Relaxed surfaces of Si2AuP2As (Cmc21)

Miller indices refer to the conventional cell with roughly a = 11.3 Å, b = 6.6 Å, c = 6.3 Å. A slab's termination, or an adsorbate's site, needn't be the most stable one. Unless it was free, the lattice is the bulk crystal's, which may come from another functional.

A (110) slab (4 As, 4 Au, 8 P and 8 Si atoms), relaxed in r2SCAN:
24
Lattice="6.3037 0 0 0 6.6134 0 0 0 23.7994" pbc="T T F"
As 2.569 0.925 7.069
P 5.428 5.08 7.151
Au 0.186 0.568 7.778
Si 3.524 5.679 8.066
P 2.145 4.084 8.808
Si 3.074 2.065 9.016
Si 6.202 4.268 9.046
P 5.401 2.141 9.217
Au 3.222 5.44 10.53
P 2.279 1.101 10.92
Si 6.271 1.06 11.005
As 5.668 5.404 11.057
As 2.517 4.336 12.742
Si 3.12 2.066 12.795
P 5.431 2.025 12.879
Au 0.071 4.3 13.269
P 2.249 0.985 14.582
Si 6.226 1.061 14.784
Si 3.05 5.472 14.753
P 5.297 5.656 14.992
Si 0.372 4.061 15.733
Au 3.338 2.559 16.021
P 2.276 4.66 16.648
As 5.721 2.202 16.73
